Relaxed structures from a DFT study of Sb on Sn's site beside a vacancy of S in free-standing monolayer 1T-SnS2

They can include metastable forms and reference structures, such as a clean host or a free molecule. Learned potentials proposed many of the starting structures, and made any amorphous part.

A slab (S71SbSn35, charge -1), relaxed in rev-vdW-DF2:
107
Lattice="22.0974 0 0 -11.0487 19.1369 0 0 0 19" pbc="T T F"
S 3.881 4.368 7.785
S 1.859 1.072 7.9
S 0.035 4.312 7.898
S 20.091 0.892 8.029
S 5.525 1.054 7.979
S 9.211 1.068 8.026
S 7.432 4.268 7.987
S -1.871 7.434 8.034
S 1.848 7.469 7.976
S 5.573 7.497 7.987
S 9.243 7.463 8.038
S -3.687 10.627 8.035
S -0.019 10.638 8.009
S 3.695 10.645 8.03
S -5.534 13.825 8.038
S -1.854 13.818 8.025
S 1.833 13.818 8.038
S -7.389 16.988 8.039
S -3.694 16.998 8.011
S -0.011 17.009 8.036
S 12.876 1.057 8.073
S 16.522 1.054 8.127
S 14.781 4.238 8.128
S 11.084 4.256 8.058
S 12.92 7.44 8.08
S 16.6 7.395 8.105
S 14.732 10.633 8.064
S 7.387 10.664 8.061
S 11.062 10.659 8.08
S 5.513 13.811 8.082
S 9.215 13.867 8.124
S 12.863 13.87 8.109
S 3.655 17.001 8.078
S 7.326 16.969 8.142
S 11.025 17.114 8.213
S 18.533 4.149 8.273
Sn 2.013 3.316 9.012
Sn 5.565 3.192 9.422
Sn 3.706 6.426 9.422
Sn 3.638 0.006 9.473
Sn 7.356 -0.001 9.483
Sn 9.222 3.193 9.515
Sn -0.008 6.348 9.464
Sn 7.389 6.393 9.484
Sn 11.071 6.384 9.543
Sn -1.838 9.547 9.511
Sn -5.509 9.556 9.541
Sn 1.836 9.57 9.482
Sn 5.535 9.583 9.519
Sn 9.223 9.582 9.544
Sn -0.012 12.75 9.504
Sn -7.362 12.768 9.543
Sn -3.69 12.753 9.514
Sn 3.669 12.752 9.534
Sn -1.856 15.947 9.505
Sn 1.822 15.942 9.531
Sn -5.537 15.963 9.517
Sn -0.013 19.135 9.53
Sb 21.964 0.093 9.638
Sn 12.899 3.183 9.569
Sn -3.64 6.334 9.624
Sn 14.76 6.365 9.593
Sn 12.902 9.572 9.555
Sn 7.359 12.764 9.576
Sn 11.052 12.782 9.591
Sn 5.491 15.933 9.589
Sn -9.201 15.989 9.642
Sn 3.656 19.129 9.585
Sn 7.31 19.126 9.619
Sn 16.596 3.156 9.665
Sn 9.159 15.958 9.662
Sn -1.735 3.062 9.854
S 3.564 2.223 10.807
S 1.884 5.201 10.819
S 5.517 5.316 10.909
S 7.334 2.148 10.966
S 11.007 2.125 11.024
S 9.198 5.324 10.996
S -3.678 8.531 11.028
S 0.041 8.496 10.96
S 3.691 8.478 10.97
S 7.368 8.496 10.998
S 11.052 8.508 11.031
S 14.736 8.518 11.043
S -5.516 11.698 11.013
S -1.84 11.688 10.992
S 1.831 11.683 10.992
S 5.505 11.668 11.031
S 12.902 11.695 11.043
S -7.332 14.864 11.039
S -3.69 14.89 10.993
S -0.024 14.873 10.997
S 3.637 14.853 11.039
S -5.518 18.118 10.965
S -1.862 18.078 10.99
S 1.793 18.057 11.035
S 14.662 2.12 11.087
S 12.877 5.324 11.052
S 16.571 5.322 11.113
S -1.764 5.516 11.13
S 9.207 11.684 11.052
S 7.326 14.83 11.101
S 11.041 14.886 11.1
S -9.027 18.041 11.106
S 5.455 18.031 11.082
S 18.229 2.001 11.215
S 9.077 18.006 11.168

A slab (S71SbSn35, charge -2, net moment 1 μB), relaxed in rev-vdW-DF2:
107
Lattice="22.0974 0 0 -11.0487 19.1369 0 0 0 19" pbc="T T F"
S 3.872 4.362 7.788
S 1.857 1.054 7.896
S 0.018 4.322 7.893
S 20.098 0.905 8.02
S 5.521 1.054 7.972
S 9.21 1.057 8.008
S 7.415 4.275 7.971
S 11.095 4.264 8.043
S -1.869 7.421 8.029
S 1.846 7.466 7.969
S 5.571 7.477 7.971
S 9.245 7.462 8.023
S -3.697 10.63 8.02
S -0.007 10.64 7.992
S 3.684 10.649 8.009
S 14.744 10.637 8.048
S 7.399 10.668 8.041
S -5.535 13.813 8.021
S -1.854 13.817 8.004
S 1.836 13.807 8.014
S -7.401 16.997 8.029
S -3.685 17.007 7.993
S -0.02 17.018 8.014
S 12.88 1.058 8.058
S 16.529 1.051 8.118
S 14.776 4.243 8.119
S 12.922 7.425 8.067
S 16.602 7.392 8.098
S 11.052 10.665 8.062
S 5.515 13.814 8.062
S 9.217 13.856 8.107
S 12.865 13.871 8.095
S 3.669 17.009 8.057
S 7.323 16.979 8.127
S 11.035 17.117 8.202
S 18.54 4.153 8.27
Sn 1.995 3.308 9.022
Sn 5.561 3.191 9.416
Sn 3.704 6.423 9.416
Sn 3.638 0.005 9.474
Sn 7.356 0.001 9.47
Sn 11.036 -0.001 9.513
Sn 9.221 3.195 9.501
Sn -0.007 6.35 9.466
Sn 7.388 6.392 9.469
Sn 11.071 6.384 9.531
Sn -1.837 9.548 9.501
Sn -5.51 9.555 9.531
Sn 1.839 9.569 9.469
Sn 5.536 9.581 9.503
Sn 9.223 9.581 9.528
Sn 12.902 9.571 9.543
Sn -0.01 12.75 9.485
Sn -7.362 12.766 9.529
Sn -3.69 12.753 9.497
Sn 3.672 12.752 9.514
Sn -1.855 15.947 9.485
Sn 1.823 15.941 9.509
Sn -5.536 15.962 9.503
Sb 21.971 0.096 9.629
Sn 12.899 3.184 9.558
Sn -3.639 6.334 9.622
Sn 14.76 6.365 9.586
Sn 7.36 12.763 9.558
Sn 11.052 12.779 9.577
Sn 5.493 15.934 9.57
Sn -9.2 15.988 9.633
Sn 3.659 19.128 9.571
Sn 7.315 19.127 9.611
Sn 16.6 3.157 9.663
Sn 9.162 15.957 9.652
Sn -1.724 3.064 9.846
S 3.58 2.212 10.814
S 1.883 5.216 10.827
S 5.519 5.316 10.902
S 7.325 2.14 10.958
S 11.02 2.115 11.014
S 9.199 5.337 10.986
S 12.877 5.323 11.043
S -3.687 8.529 11.023
S 0.052 8.495 10.956
S 3.681 8.474 10.96
S 7.381 8.489 10.986
S 11.04 8.501 11.021
S 14.747 8.514 11.038
S -5.514 11.699 11.001
S -1.839 11.703 10.979
S 1.833 11.685 10.976
S 5.504 11.684 11.016
S 9.207 11.683 11.038
S 12.904 11.707 11.034
S 3.647 14.847 11.021
S -7.341 14.857 11.03
S -3.676 14.883 10.98
S -0.033 14.868 10.98
S -5.516 18.127 10.959
S -1.861 18.077 10.974
S 1.793 18.066 11.02
S 14.658 2.114 11.079
S 16.571 5.33 11.111
S -1.766 5.514 11.131
S 7.317 14.827 11.086
S 11.051 14.878 11.092
S -9.036 18.038 11.103
S 5.456 18.029 11.069
S 18.241 1.994 11.212
S 9.077 18.014 11.161
